Relaxed structures: amorphous SiO2/HfO2 with an oxide layer of 75% Y and 25% Zr

Each slab has the added oxide between SiO2 below and HfO2 above. Learned potentials melted, quenched and relaxed it. DFT then relaxed only its middle, for up to 12 steps.

A slab (Hf24O109Si24Y6Zr2), relaxed in r2SCAN:
165
Lattice="10.5 0 0 0 10.5 0 0 0 29" pbc="T T F"
O 5.676 0.878 5.057
O 5.989 3.707 5.189
O 4.788 8.552 5.273
O 7.83 5.786 5.465
O 5.156 6.067 5.819
Si 5.959 2.256 5.939
O -0.001 6.681 5.912
Si 5.198 10.013 5.876
Si 6.423 5.077 5.965
O 2.629 6.923 5.951
Si 4.192 7.309 6.179
O 2.158 2.069 6.333
O 1.403 4.589 6.329
Si 8.938 6.659 6.319
O 8.448 8.192 6.312
O 8.978 0.225 6.547
O 3.774 10.405 6.545
O 7.445 2.252 6.562
Si 1.363 6.176 6.652
O 10.113 2.678 6.855
O 6.44 9.789 6.897
O 4.737 2.256 7.039
Si 1.163 3.161 7.015
Si 3.377 1.341 7.129
Si 8.029 9.513 7.105
Si 8.837 1.728 7.16
O 6.666 4.734 7.559
O 8.926 6.031 7.83
O 4.245 7.67 7.777
O 1.363 6.406 8.28
O 6.693 7.176 8.4
Si 7.486 5.762 8.513
O 2.813 1.052 8.626
O 1.645 3.34 8.571
O 8.263 9.516 8.715
O 8.643 1.626 8.767
Si 5.213 7.354 9.017
O 5.21 8.939 9.519
Si 2.349 2.27 9.582
Si 8.325 0.298 9.746
Si 1.155 6.259 9.941
O 7.623 5.162 9.983
O 10.163 5.654 10.23
O 4.748 6.479 10.251
O 3.67 2.642 10.446
O 1.118 1.786 10.464
O 2.166 5.118 10.663
O 7.014 10.477 10.697
O 9.293 3.273 10.768
Si 5.529 9.761 10.821
O 9.424 0.592 10.938
Si 8.954 4.844 10.867
O 1.281 7.551 10.868
Si 10.22 2.03 11.186
O 4.691 0.452 11.466
Si 4.889 6.938 11.822
Si 4.155 2.142 11.937
O 5.386 8.518 11.993
Si 2.658 5.09 12.219
O 8.553 5.277 12.382
O 5.923 5.853 12.376
O 3.434 6.593 12.492
O 3.685 3.908 12.616
O 2.902 1.533 12.742
O 0.065 2.199 12.734
O 5.465 2.263 12.941
Y 1.234 7.685 13.1
O 1.415 5.136 13.283
Si 7.281 5.805 13.257
O 1.8 9.8 13.439
O 9.745 8.483 13.647
Y 10.197 0.168 13.735
Y 6.105 0.258 13.659
O 7.425 7.347 13.715
Si 2.644 0.562 13.993
O 8.126 0.582 13.993
Zr 0.715 3.264 14.475
O 6.93 4.787 14.467
Y 4.944 3.789 14.603
Si 8.676 7.812 14.695
O 3.998 0.12 14.787
O 1.711 1.557 14.893
O 9.628 2.567 15.164
O 9.253 6.418 15.268
O 1.503 7.63 15.298
O 3.92 5.475 15.354
O 6.318 0.88 15.723
O 10.191 10.468 15.826
O 8.019 8.734 15.857
Hf 8.398 1.104 16.012
O 1.034 4.336 16.22
Zr 2.288 6.046 16.209
O 4.271 2.656 16.422
Y 7.894 5.264 16.427
Hf 4.608 0.647 16.765
O 7.801 2.93 16.863
Y 0.881 8.988 17.056
O 6.758 6.785 17.528
O 2.784 10.378 17.583
O 8.596 0.103 17.82
O 2.177 7.316 17.794
Hf 7.703 8.543 17.94
O 5.918 9.855 17.896
O 2.67 4.9 18.062
O 9.432 4.966 18.141
O 9.64 7.944 18.092
O 6.086 4.355 18.213
Hf 0.789 3.8 18.29
Hf 4.185 3.546 18.367
O 4.711 1.596 18.734
O 9.895 2.413 18.849
Hf 7.985 3.377 18.787
O 2.266 2.478 18.868
Hf 2.61 0.58 19.458
Hf 6.089 6.073 19.522
Hf 9.325 0.611 19.593
Hf 2.567 6.393 19.627
O 4.416 7.116 19.603
Hf 6.011 0.313 19.675
Hf 9.653 6.496 19.667
O 7.736 7.303 19.743
O 0.739 10.361 19.716
O 7.488 1.79 19.786
O 0.793 4.814 19.987
O 4.282 4.544 20.114
O 0.858 7.381 20.101
O 7.768 9.786 20.075
O 7.745 4.765 20.184
O 4.202 10.023 20.172
O 2.504 0.627 21.75
O 2.505 5.877 21.749
O 6.003 5.88 21.748
O 9.496 5.881 21.749
O 6.004 0.631 21.75
O 9.497 0.632 21.751
O 2.509 3.351 21.941
O 6.009 3.354 21.946
O 9.508 3.356 21.947
O 2.51 8.602 21.942
O 6.01 8.604 21.947
O 9.508 8.606 21.947
Hf 0.759 4.468 22.233
Hf 4.259 4.469 22.233
Hf 7.757 4.471 22.236
Hf 0.759 9.718 22.234
Hf 4.26 9.718 22.235
Hf 7.758 9.721 22.238
Hf 2.509 1.882 23.333
Hf 6.009 1.883 23.336
Hf 9.508 1.885 23.335
Hf 2.509 7.131 23.331
Hf 6.009 7.131 23.335
Hf 9.508 7.134 23.334
O 0.755 0.589 23.703
O 4.259 0.589 23.706
O 7.754 0.592 23.71
O 0.755 5.839 23.701
O 4.258 5.838 23.705
O 7.754 5.841 23.708
O 0.761 3.03 23.759
O 4.257 3.03 23.76
O 7.76 3.033 23.762
O 0.761 8.279 23.759
O 4.258 8.28 23.76
O 7.76 8.283 23.762

A slab (Hf24O109Si24Y6Zr2), relaxed in r2SCAN:
165
Lattice="10.5 0 0 0 10.5 0 0 0 29" pbc="T T F"
O 1.223 1.496 5.21
O 0.797 4.043 5.203
O 8.543 4.627 5.179
O 10.306 6.548 5.201
O 5.775 4.204 5.44
O 3.434 2.932 5.494
O 0.224 9.252 5.539
Si 10.056 5 5.683
Si 1.808 2.898 5.819
Si 1.114 0.074 5.991
Si 7.151 4.893 6.003
O 6.842 6.506 6.035
O 2.092 7.518 6.031
O 2.669 10.062 6.045
Si 0.482 7.724 6.083
O 4.549 8.046 6.341
Si 4.738 3.371 6.397
Si 3.081 8.616 6.679
Si 5.918 7.465 6.972
O 5.706 2.26 7.167
O 10.038 4.964 7.315
O 0.391 0.531 7.36
O 7.397 4.171 7.45
O 8.363 1.619 7.545
O 1.788 3.089 7.457
O 6.677 8.809 7.454
O 4.088 4.281 7.593
O 0.072 7.45 7.659
Si 7.131 2.637 7.934
Si 9.507 0.617 8.167
O 2.691 8.867 8.244
Si 2.647 4.184 8.329
O 1.87 5.605 8.319
Si 0.286 5.98 8.339
O 5.611 6.534 8.264
O 8.942 9.605 8.272
Si 7.537 9.067 8.8
O 6.888 2.486 9.533
O 9.753 1.024 9.707
O 7.363 7.707 9.712
O 6.889 10.321 9.655
O 4.627 8.378 9.834
Si 3.113 8.877 9.757
O 3.018 3.808 9.877
O 0.006 6.161 9.938
Si 5.646 7.1 9.898
O 3.078 10.412 10.256
O 4.731 5.803 10.406
Si 6.689 1.19 10.492
O 2.007 7.986 10.54
Si 3.617 4.828 11.026
Si 1.152 6.728 11.034
Si 9.429 0.637 11.236
O 5.248 1.24 11.213
O 2.201 5.573 11.512
Si 3.857 0.465 11.559
O 7.891 1.239 11.636
O 6.05 7.521 11.667
O 9.216 9.625 11.8
O 0.012 1.518 12.028
Y 8.607 7.277 12.238
O 2.826 1.459 12.28
O 0.274 6.989 12.332
O 4.214 4.253 12.398
O 4.28 9.631 12.398
Si 5.243 8.384 12.797
Si 1.352 1.626 12.969
O 9.123 5.336 13.469
O 1.248 3.027 13.709
O 1.199 0.212 13.76
Y 0.88 5.126 13.832
O 6.42 8.976 13.766
Y 8.175 10.268 13.846
O 4.458 7.443 13.852
O 6.63 5.845 14.019
Zr 4.576 5.067 14.211
O 8.681 7.944 14.252
Si 7.99 5.089 14.581
O 2.787 5.68 14.677
O 7.779 3.528 14.88
Si 0.78 10.061 15.142
O 1.063 8.44 15.187
O 4.865 3.416 15.35
O 7.25 0.819 15.448
O 9.673 10.11 15.404
Zr 6.438 7.605 15.473
Y 3.14 7.672 15.78
Hf 6.483 2.55 15.992
O 0.512 5.939 15.983
O 8.217 5.905 16.01
O 4.989 6.249 16.048
Hf 9.717 7.673 16.042
O 1.585 0.31 16.262
O 5.035 9.002 16.365
O 7.811 8.453 16.625
Y 8.314 10.418 17.405
O 6.755 3.726 17.624
O 10.27 9.046 17.677
O 6.191 1.132 17.759
O 2.805 6.601 17.756
Hf 1.046 5.425 17.889
O 2.805 9.127 17.855
Hf 4.556 10.272 17.904
O 9.985 1.214 17.97
Y 4.614 5.231 18.011
O 9.722 6.649 17.989
O 3.081 1.17 18.055
O 6.537 6.408 18.136
Hf 1.225 0.062 18.212
O 10.07 4.08 18.282
Hf 8.196 5.194 18.302
O 2.436 4.025 18.356
O 4.902 8.978 19.339
O 8.087 8.989 19.315
Hf 6.435 2.436 19.443
Hf 2.872 7.82 19.449
Hf 3.119 2.516 19.503
Hf 9.736 2.464 19.495
O 4.816 3.648 19.5
Hf 9.902 8.014 19.493
Hf 6.514 7.758 19.567
O 8.055 3.749 19.746
O 1.161 6.487 19.797
O 1.171 9.118 19.805
O 8.136 1.224 19.902
O 1.182 1.542 19.89
O 4.553 6.524 19.925
O 4.747 1.158 19.974
O 8.249 6.466 20.012
O 2.924 2.389 21.595
O 6.429 2.389 21.595
O 9.917 2.392 21.6
O 2.933 7.644 21.6
O 6.428 7.642 21.604
O 9.927 7.644 21.609
O 2.928 5.115 21.786
O 6.427 5.114 21.795
O 9.924 5.118 21.798
O 2.923 10.364 21.794
O 6.427 10.361 21.796
O 9.922 10.364 21.801
Hf 1.173 0.981 22.083
Hf 4.676 0.977 22.078
Hf 8.173 0.981 22.084
Hf 1.178 6.234 22.084
Hf 4.677 6.233 22.083
Hf 8.175 6.234 22.09
Hf 2.925 3.646 23.177
Hf 6.424 3.641 23.181
Hf 9.923 3.646 23.185
Hf 2.926 8.895 23.187
Hf 6.425 8.894 23.191
Hf 9.924 8.897 23.194
O 4.676 2.35 23.547
O 1.173 2.354 23.551
O 8.171 2.351 23.558
O 1.178 4.794 23.607
O 4.672 4.792 23.607
O 8.173 4.793 23.614
O 1.183 7.603 23.559
O 4.676 7.6 23.56
O 8.174 7.601 23.566
O 1.174 10.046 23.615
O 4.675 10.043 23.61
O 8.173 10.045 23.619

A slab (Hf24O109Si24Y6Zr2), relaxed in r2SCAN:
165
Lattice="10.5 0 0 0 10.5 0 0 0 29" pbc="T T F"
O 4.267 8.167 5.128
O 5.078 5.465 5.181
O 4.216 2.88 5.256
O 3.462 0.288 5.37
O 1.594 2.156 5.65
O 9.48 2.924 5.568
O 6.843 3.628 5.62
Si 5.203 6.975 5.807
O 1.657 8.867 5.766
Si 3.172 1.799 5.927
Si 5.261 3.991 5.881
O 6.788 7.422 5.909
Si 3.259 9.254 5.878
O 10.28 0.239 6.003
O 8.656 5.58 6.09
O 9.494 8.159 6.139
Si 0.085 1.847 6.199
Si 8.335 3.964 6.195
Si 0.212 9.227 6.49
Si 8.275 7.118 6.571
O 4.516 6.729 7.246
O 3.715 9.208 7.448
O 3.427 1.845 7.538
O 4.916 3.97 7.493
O 0.013 2.103 7.8
O 8.313 3.641 7.775
O 0.502 9.185 8.108
O 8.092 7.309 8.191
Si 3.869 7.798 8.246
Si 4.4 2.756 8.466
Si 9.313 2.744 8.669
O 2.362 7.375 8.674
O 5.733 1.923 8.861
Si 0.941 8.023 9.155
O 10.213 6.968 9.478
O 4.944 7.906 9.489
O 8.224 1.893 9.559
Si 8.606 7.334 9.708
O 10.244 3.401 9.84
O 3.834 3.476 9.807
Si 6.729 2.166 10.119
O 7.306 6.489 10.336
O 1.235 8.858 10.469
Si 5.785 7.064 10.614
O 8.575 8.604 10.715
O 6.27 3.612 10.763
O 4.843 5.787 10.936
Si 4.753 4.176 10.976
O 6.474 1.183 11.376
Si 0.19 3.141 11.381
O 1.521 4.077 11.643
O 0.667 1.601 11.82
O 5.991 8.054 11.931
Si 1.25 8.572 12.032
O 9.493 3.573 12.331
O 4.035 3.843 12.407
O 0.67 7.082 12.433
O 2.753 8.618 12.511
Zr 7.914 8.627 12.616
O 0.131 9.611 12.634
Si 2.497 4.037 12.925
Si 6.535 1.129 12.995
Si 0.618 0.616 13.13
O 7.716 10.484 13.264
Y 4.524 9.042 13.466
O 5.195 0.525 13.613
O 8.751 7.168 13.606
O 2.404 5.527 13.757
Si 1.092 6.498 13.853
O 7.016 2.308 14.006
O 1.867 0.314 14.115
O 1.967 3.123 14.111
O 9.988 1.103 14.207
Y 9.186 3.099 14.315
O 10.445 5.521 14.598
O 6.647 8.52 14.621
O 7.839 4.896 14.74
Si 8.86 6.142 14.822
O 1.419 7.662 14.948
O 4.069 7.945 15.338
Y 7.439 0.326 15.696
Y 1.904 4.274 15.931
Y 0.792 0.463 15.987
Y 6.299 3.928 16.041
Si 2.622 7.784 16.053
O 0.259 2.764 16.271
O 4.033 3.282 16.291
O 8.729 6.721 16.295
O 9.301 9.877 16.295
O 8.028 2.487 16.358
Zr 6.022 7.867 16.355
O 5.54 5.889 16.753
O 5.524 9.834 16.768
O 2.627 6.382 16.863
O 2.373 9.04 17.064
Hf 9.451 2.886 17.789
O 2.47 0.99 17.897
O 10.452 4.753 17.876
O 7.684 0.559 17.997
O 7.921 4.522 17.999
O 7.502 8.031 18.044
O 10.298 0.93 18.116
Hf 3.705 2.632 18.148
O 10.361 7.962 18.12
O 2.547 4.329 18.178
O 4.661 7.87 18.232
Hf 4.042 9.89 18.227
Hf 4.098 5.853 18.324
Hf 9.161 6.31 18.252
Hf 9.174 9.674 18.321
O 5.042 1.248 18.587
O 5.179 3.977 18.63
Hf 6.683 0.787 19.646
Hf 1.234 0.997 19.613
Hf 1.177 4.565 19.643
Hf 1.234 8.007 19.642
O 0.118 2.826 19.651
Hf 6.792 4.526 19.659
Hf 6.354 7.938 19.7
O 5.376 9.676 19.843
O 5.452 6.122 19.869
O 0.111 6.263 19.923
O 2.684 6.303 19.926
O 2.682 9.642 19.928
O 0.149 9.723 19.897
O 7.623 2.654 20.036
O 7.97 6.249 20.028
O 2.7 2.597 20.085
O 7.931 9.624 20.121
O 1.523 0.942 21.739
O 6.773 0.939 21.739
O 1.523 4.44 21.74
O 6.771 4.441 21.741
O 1.523 7.941 21.738
O 6.774 7.937 21.738
O 4.051 0.941 21.94
O 9.303 0.938 21.939
O 4.051 4.444 21.939
O 9.301 4.435 21.94
O 4.052 7.941 21.937
O 9.302 7.938 21.936
Hf 2.941 2.692 22.223
Hf 8.19 2.686 22.224
Hf 2.94 6.193 22.224
Hf 8.191 6.188 22.223
Hf 2.941 9.69 22.224
Hf 8.191 9.689 22.223
Hf 0.279 0.936 23.326
Hf 5.526 0.939 23.326
Hf 0.277 4.436 23.326
Hf 5.526 4.441 23.327
Hf 0.276 7.937 23.325
Hf 5.529 7.939 23.325
O 1.575 2.688 23.697
O 6.821 2.688 23.695
O 1.575 6.191 23.697
O 6.825 6.192 23.698
O 9.634 6.187 23.748
O 1.575 9.688 23.697
O 6.823 9.692 23.695
O 4.381 2.693 23.752
O 9.633 2.686 23.751
O 4.383 6.193 23.75
O 4.383 9.689 23.75
O 9.633 9.687 23.75

A slab (Hf24O109Si24Y6Zr2), relaxed in r2SCAN:
165
Lattice="10.5 0 0 0 10.5 0 0 0 29" pbc="T T F"
O 6.141 0.869 5.118
O 4.824 8.987 5.239
O 6.362 3.542 5.344
O 5.346 5.989 5.296
O 8.602 1.873 5.404
O 3.577 0.885 5.738
Si 7.016 2.098 5.745
Si 4.957 0.007 5.846
O 0.947 1.643 5.878
O 10.083 3.88 5.867
O 9.335 6.486 5.928
Si 5.143 7.518 5.906
O 1.465 5.712 5.972
Si 9.977 2.309 6.213
Si 5.979 4.816 6.274
Si 10.425 5.354 6.424
O 6.708 7.78 6.386
O 1.809 9.721 6.53
Si 2.174 0.802 6.559
Si 7.979 6.825 6.804
O 3.753 7.246 6.769
O 7.331 5.355 6.993
Si 2.366 6.455 7.123
O 6.782 2.084 7.357
O 5.356 10.391 7.443
O 5.014 4.557 7.554
O 1.222 7.476 7.668
O 9.706 1.882 7.76
Si 1.21 9.049 7.878
O 10.347 5.186 8.039
O 8.545 7.534 8.124
Si 6.513 0.741 8.214
O 2.41 1.189 8.155
O 2.702 5.34 8.25
O 10.334 9.829 8.153
O 7.905 10.429 8.233
Si 9.359 0.531 8.594
Si 4.13 4.897 8.871
O 2.226 9.297 9.123
Si 2.531 0.329 9.543
Si 10.126 5.286 9.626
O 6.239 1.134 9.724
Si 8.377 7.519 9.7
O 4.035 3.628 9.886
O 4.564 6.162 9.858
O 8.702 5.976 10.072
O 9.358 0.949 10.152
O 6.905 8.036 10.162
O 0.82 6.183 10.277
O 3.897 0.344 10.364
O 10.108 3.876 10.414
O 9.443 8.475 10.443
O 1.414 0.79 10.582
Si 5.306 0.815 10.978
Si 10.492 0.883 11.292
Si 4.11 3.389 11.544
Si 4.317 6.292 11.475
Si 6.532 8.522 11.658
O 5.201 2.171 11.827
O 5.88 10.015 11.813
Si 1.169 6.333 11.854
O 2.77 6.72 11.898
Si 10.167 3.755 12.038
O 4.67 4.846 12.101
O 5.272 7.527 12.094
Si 9.561 8.65 12.076
O 2.748 2.956 12.181
O 0.092 2.176 12.262
O 10.19 10.122 12.251
O 0.067 7.408 12.493
O 7.944 8.523 12.519
O 0.721 4.928 12.572
O 8.812 3.909 12.845
Y 2.011 1.936 14.007
Y 4.042 8.803 14.135
O 2.229 10.221 14.25
Zr 8.496 3.106 14.714
O 1.784 7.168 14.7
O 9.922 8.857 14.658
O 4.759 6.829 14.891
O 8.094 1.269 15.008
O 0.174 2.79 14.957
Y 9.916 6.683 15.027
O 3.635 2.563 15.124
O 6.615 4.004 15.142
O 7.777 7.241 15.191
O 5.669 9.567 15.213
Y 7.918 9.645 15.522
Hf 1.18 9.11 15.634
Zr 6.401 5.951 15.835
O 9.237 4.716 15.87
Hf 3.123 6.5 16.107
O 3.285 8.675 16.197
Hf 5.038 3.076 16.367
Hf 0.365 3.829 16.733
O 4.605 5.095 16.73
O 2.066 4.845 16.817
O 0.357 7.299 16.919
O 0.261 10.257 16.916
O 5.447 1.234 17.084
Hf 5 9.83 17.195
O 7.07 9.751 17.575
O 6.904 6.39 17.747
O 6.629 3.494 17.821
O 10.383 2.27 17.871
O 3.87 3.05 18.08
O 3.272 6.891 18.078
O 3.261 10.259 18.335
O 10.316 4.868 18.425
Hf 3.197 4.88 18.778
O 9.285 8.577 18.841
Hf 10.449 10.243 18.848
Y 7.013 1.589 18.9
Hf 10.479 6.909 18.932
O 5.103 8.625 18.923
Hf 7.004 4.876 19.156
Y 7.224 8.136 19.189
Hf 3.248 1.591 19.271
O 1.233 8.668 19.271
Hf 3.175 8.323 19.431
O 1.927 3.437 19.531
Hf 10.329 3.183 19.611
O 8.816 0.643 19.728
O 8.344 3.434 19.715
O 5.061 5.337 19.736
O 1.412 0.832 19.823
O 5.099 0.976 19.824
O 1.724 6.094 19.806
O 8.533 6.204 19.774
O 3.349 2.061 21.39
O 6.856 2.058 21.389
O 10.355 2.058 21.392
O 3.349 7.31 21.387
O 6.856 7.308 21.384
O 10.354 7.307 21.387
O 3.356 4.784 21.582
O 6.859 4.782 21.577
O 10.359 4.78 21.583
O 3.357 10.035 21.581
O 6.858 10.033 21.583
O 10.358 10.031 21.582
Hf 5.108 0.65 21.873
Hf 8.609 0.649 21.875
Hf 1.606 0.652 21.875
Hf 1.607 5.901 21.873
Hf 5.109 5.899 21.868
Hf 8.609 5.899 21.87
Hf 3.357 3.317 22.973
Hf 6.859 3.316 22.97
Hf 10.358 3.314 22.976
Hf 3.356 8.566 22.971
Hf 6.858 8.562 22.97
Hf 10.357 8.563 22.972
O 1.606 2.025 23.346
O 5.106 2.025 23.341
O 8.608 2.022 23.345
O 1.605 7.274 23.343
O 5.107 7.273 23.336
O 8.606 7.271 23.339
O 1.609 4.467 23.403
O 5.11 4.465 23.397
O 8.606 4.465 23.399
O 1.608 9.716 23.401
O 5.107 9.714 23.4
O 8.608 9.712 23.401

A slab (Hf24O109Si24Y6Zr2), relaxed in r2SCAN:
165
Lattice="10.5 0 0 0 10.5 0 0 0 29" pbc="T T F"
O 1.266 4.502 5.222
O 0.423 7.21 5.331
O 9.204 5.132 5.399
O 2.024 1.841 5.548
O 6.231 4.824 5.587
O 1.295 9.807 5.615
O 7.524 7.031 5.656
O 6.347 9.361 5.737
Si 0.225 5.643 5.787
O 9.134 9.117 5.77
O 3.734 3.728 5.931
Si 7.704 5.474 5.994
Si 2.143 3.384 6.051
Si 0.193 8.676 6.056
O 3.873 10.435 6.139
Si 7.675 8.526 6.217
Si 2.305 0.413 6.281
Si 4.957 4.532 6.616
Si 5.14 9.681 6.812
O 4.251 5.845 7.254
O 0.579 5.734 7.381
O 7.866 5.01 7.542
O 1.551 3.405 7.593
O 4.654 8.32 7.552
O 0.396 8.59 7.647
O 5.615 3.677 7.832
O 7.579 8.41 7.843
O 2.048 0.667 7.865
O 5.914 10.472 8.014
O 7.849 2.363 8.282
Si 4.088 7.032 8.341
Si 7.139 3.821 8.362
Si 1.022 4.642 8.505
O 2.556 7.418 8.692
Si 7.001 9.549 8.837
O 10.276 1.278 8.964
Si 1.189 8.236 8.995
Si 1.255 0.681 9.238
Si 8.749 1.55 9.412
O 10.116 4.643 9.376
O 8.095 0.079 9.463
O 5.065 6.544 9.521
O 2.146 4.891 9.648
O 1.301 9.634 9.806
O 6.874 4.416 9.852
O 0.369 7.111 9.975
O 6.356 8.84 10.101
O 2.075 1.681 10.17
Si 5.63 5.318 10.392
Si 9.991 5.812 10.539
O 8.781 2.415 10.813
O 4.391 4.407 10.823
O 8.625 6.542 11.012
Si 2.842 4.85 11.146
Si 5.886 8.969 11.639
O 4.433 8.294 11.712
Si 2.073 2.019 11.754
O 10.185 4.675 11.842
O 6.211 5.83 11.8
Si 9.736 2.997 12.03
O 2.402 3.569 12.009
O 2.567 6.216 11.951
O 5.71 0.014 12.103
O 0.483 1.964 12.135
O 3.189 1.025 12.333
Si 7.56 6.647 12.257
O 7.047 8.166 12.493
Zr 2.893 8.046 12.912
Si 4.535 0.549 13.132
O 1.399 9.336 13.183
O 8.979 3.061 13.454
Y 6.322 3.908 13.474
O 7.977 5.716 13.488
O 5.158 1.86 13.846
O 4.108 9.735 14.03
O 4.659 4.902 14.104
Hf 9.949 5.239 14.256
O 10.237 7.094 14.443
Si 0.993 10.161 14.527
O 1.575 1.169 14.572
O 1.353 4.648 14.557
O 3.243 7.357 14.729
O 9.927 10.224 14.954
Hf 3.099 5.309 15.155
O 6.891 3.387 15.46
O 7.193 0.439 15.559
Y 9.027 1.754 15.586
O 1.631 9.337 15.85
O 9.081 4.746 15.96
Y 5.477 1.772 16.08
Zr 3.76 8.986 16.126
Hf 2.167 2.012 16.272
O 3.583 3.445 16.295
Y 10.273 8.162 16.301
O 3.666 0.499 16.354
O 0.319 2.759 16.498
O 5.594 8.539 16.884
O 3.278 6.003 17.036
O 0.597 6.217 17.093
Hf 7.264 9.794 17.12
Hf 7.313 4.423 17.175
O 8.443 8.143 17.56
O 8.967 0.347 17.67
O 8.481 2.891 17.727
Hf 10.347 4.383 17.705
O 5.816 5.631 17.831
O 5.897 0.453 17.95
O 5.745 3.102 17.96
O 3.172 8.379 18.143
O 2.003 1.494 18.175
Hf 4.121 4.49 18.188
O 1.913 4.34 18.424
O 8.664 5.419 18.381
Hf 1.877 6.662 18.596
O 0.51 8.299 18.677
Y 5.337 7.439 18.971
Y 1.954 9.958 19.134
Hf 9.097 1.599 19.214
Hf 9.095 7.147 19.274
O 10.371 3.217 19.413
Hf 5.363 1.663 19.454
Hf 1.8 2.746 19.746
O 3.836 3.097 19.659
O 3.713 6.02 19.658
O 0.29 6.019 19.823
O 3.812 0.478 19.908
O 0.335 0.766 19.927
O 7.243 7.102 19.915
O 7.282 1.201 19.955
O 2.008 4.386 21.481
O 5.512 4.378 21.484
O 9.008 4.381 21.481
O 2.003 9.632 21.481
O 5.51 9.629 21.486
O 9 9.632 21.485
O 2.009 1.657 21.683
O 5.509 1.653 21.69
O 9.007 1.657 21.685
O 2.007 6.909 21.667
O 5.506 6.903 21.675
O 9.004 6.906 21.671
Hf 0.256 0.542 21.971
Hf 3.757 0.542 21.977
Hf 7.258 0.539 21.978
Hf 0.255 5.791 21.959
Hf 3.754 5.789 21.965
Hf 7.256 5.787 21.965
Hf 2.009 3.128 23.067
Hf 5.51 3.124 23.072
Hf 9.01 3.127 23.069
Hf 2.005 8.373 23.06
Hf 5.507 8.37 23.065
Hf 9.005 8.371 23.063
O 0.258 4.417 23.432
O 3.756 4.416 23.437
O 7.261 4.415 23.439
O 0.252 9.662 23.436
O 3.751 9.66 23.439
O 7.254 9.659 23.445
O 0.26 1.976 23.498
O 3.758 1.976 23.503
O 7.26 1.974 23.506
O 0.257 7.221 23.487
O 3.753 7.221 23.491
O 7.255 7.219 23.491

A slab (Hf24O109Si24Y6Zr2), relaxed in r2SCAN:
165
Lattice="10.5 0 0 0 10.5 0 0 0 29" pbc="T T F"
O 4.432 2.27 5.027
O 1.666 3.479 5.144
O 6.175 0.134 5.312
O 7.003 2.709 5.445
O 9.395 3.806 5.371
O 8.606 9.774 5.696
Si 5.783 1.675 5.754
Si 3.135 2.977 5.76
O 7.207 5.324 5.987
O 6.801 7.912 5.969
O 0.163 8.031 6.019
Si 0.353 3.848 6.095
Si 7.929 3.869 6.097
Si 7.053 9.508 6.138
O 0.58 0.2 6.252
O 3.737 4.37 6.325
Si 10.016 9.482 6.435
O 2.503 6.864 6.471
O 0.433 5.36 6.712
O 2.725 1.775 6.765
Si 6.63 6.561 6.874
Si 0.928 6.899 6.925
Si 3.577 5.791 7.071
O 0.365 2.667 7.242
O 5.041 6.431 7.162
Si 1.262 1.297 7.255
O 5.627 1.62 7.388
O 8.175 3.65 7.684
O 6.676 9.743 7.711
O 9.646 9.429 8.003
O 7.392 6.573 8.318
Si 6.426 0.661 8.446
O 2.892 5.455 8.502
O 0.65 7.372 8.48
O 1.536 0.612 8.684
O 7.923 1.244 8.709
Si 8.085 2.825 9.087
Si 10.136 8.395 9.177
O 5.561 0.42 9.78
O 6.683 3.192 9.832
Si 7.606 6.862 9.883
Si 3.483 5.866 10.015
O 4.369 7.244 10.04
O 9.107 7.491 10.02
Si 1.689 10.352 10.025
O 9.332 2.971 10.123
O 3.171 9.789 10.103
O 4.567 4.699 10.309
O 0.474 9.289 10.29
O 6.754 8.063 10.534
O 7.159 5.535 10.682
Si 6.053 4.297 10.847
Si 4.476 10.442 10.847
O 2.353 6.196 11.147
O 1.442 0.949 11.176
Si 5.326 7.788 11.235
Si 9.272 2.537 11.729
O 3.995 1.168 11.771
O 4.938 9.245 11.816
O 8.971 0.966 11.868
Si 2.518 1.562 12.282
O 5.834 3.771 12.348
O 2.506 3.17 12.405
O 8.378 3.668 12.429
O 5.375 6.739 12.453
Si 1.687 6.526 12.631
O 0.109 2.675 12.677
Y 10.484 10.199 12.675
O 0.663 5.245 12.776
O 0.979 7.992 12.917
Si 1.177 3.77 13.216
O 1.938 0.703 13.534
Zr 7.125 4.029 13.859
O 2.7 6.389 13.899
O 7.537 6.171 14.012
Si 5.913 6.602 13.988
O 9.284 9.874 14.46
O 5.344 5.233 14.666
O 5.777 8.037 14.657
O 1.609 3.676 14.755
O 7.913 2.71 15.076
Y 8.771 7.821 15.099
Y 2.172 8.186 15.219
O 6.652 0.397 15.461
Y 2.192 1.422 15.636
Y 3.345 4.881 15.607
O 3.492 9.957 15.564
Hf 8.594 0.938 15.675
O 0.005 1.511 16.037
Zr 5.435 9.535 15.967
O 0.156 7.615 16.096
O 3.732 2.76 16.24
O 3.509 7.031 16.349
O 7.555 8.519 16.643
O 8.497 0.941 17.805
O 2.095 1.017 17.918
O 1.907 8.772 17.937
O 5.224 8.877 17.929
O 1.949 3.622 17.977
O 8.667 3.639 18.006
O 5.38 1.082 18.082
Y 0.081 2.44 18.105
O 5.443 3.661 18.058
O 1.845 6.23 18.126
O 5.401 6.365 18.14
O 8.819 6.544 18.073
Hf 0.238 7.46 18.161
Hf 3.691 2.476 18.297
Hf 3.562 7.535 18.35
Hf 7.007 7.577 18.341
Hf 7.038 2.514 18.472
O 10.273 9.139 19.193
Hf 1.871 10.25 19.447
Hf 1.83 4.888 19.624
Hf 5.364 4.995 19.643
Hf 8.856 5.025 19.574
O 7.184 9.164 19.571
Hf 5.279 10.266 19.578
Hf 8.814 10.418 19.614
O 3.642 3.844 19.846
O 0.056 3.914 19.791
O 3.577 9.11 19.787
O 0.084 1.069 19.952
O 3.587 1.115 20.013
O 7.105 3.866 19.973
O 0.097 6.429 20.019
O 3.606 6.369 20.045
O 7.108 1.189 20.066
O 7.12 6.392 20.071
O 1.846 5.236 21.705
O 5.345 5.239 21.703
O 8.855 5.238 21.705
O 1.847 10.487 21.704
O 5.348 10.491 21.704
O 8.855 10.486 21.705
O 1.847 2.515 21.901
O 5.343 2.518 21.897
O 8.844 2.515 21.902
O 1.843 7.765 21.904
O 5.343 7.766 21.901
O 8.84 7.764 21.903
Hf 0.095 1.402 22.188
Hf 3.594 1.403 22.188
Hf 7.093 1.405 22.189
Hf 0.092 6.652 22.191
Hf 3.592 6.654 22.19
Hf 7.091 6.653 22.191
Hf 1.846 3.988 23.29
Hf 5.344 3.989 23.288
Hf 8.847 3.988 23.289
Hf 1.844 9.239 23.29
Hf 5.344 9.239 23.289
Hf 8.844 9.238 23.29
O 0.096 0.032 23.662
O 3.593 0.034 23.661
O 7.096 0.033 23.659
O 0.096 2.842 23.712
O 3.596 2.843 23.714
O 7.092 2.844 23.714
O 0.096 5.283 23.665
O 3.594 5.284 23.662
O 7.095 5.282 23.66
O 0.091 8.092 23.715
O 3.594 8.094 23.715
O 7.09 8.092 23.717
